Relaxed surfaces of AgCd3 (I4/mmm)

Miller indices refer to the conventional cell with roughly a = 4.4 Å, c = 8.4 Å. A slab's termination, or an adsorbate's site, needn't be the most stable one. Unless it was free, the lattice is the bulk crystal's, which may come from another functional.

A (112) slab (6 Ag and 18 Cd atoms), relaxed in r2SCAN:
24
Lattice="5.2767 0 0 0 6.0663 0 0 0 26.8098" pbc="T T F"
Cd 2.645 1.503 6.936
Cd 5.258 3.033 6.947
Cd 2.645 4.563 6.936
Ag 5.273 0 7.19
Cd 3.533 0 9.593
Cd 0.915 1.538 9.578
Cd 0.915 4.528 9.578
Ag 3.531 3.033 9.684
Ag 1.798 0 12.136
Cd 4.439 1.508 12.134
Cd 4.439 4.558 12.134
Cd 1.788 3.033 12.155
Cd 0.048 0 14.655
Cd 2.674 1.525 14.676
Ag 0.038 3.033 14.674
Cd 2.674 4.541 14.676
Ag 3.581 0 17.126
Cd 0.921 1.495 17.232
Cd 3.579 3.033 17.217
Cd 0.921 4.571 17.232
Ag 1.839 3.033 19.62
Cd 1.854 0 19.863
Cd 4.467 1.53 19.874
Cd 4.467 4.536 19.874
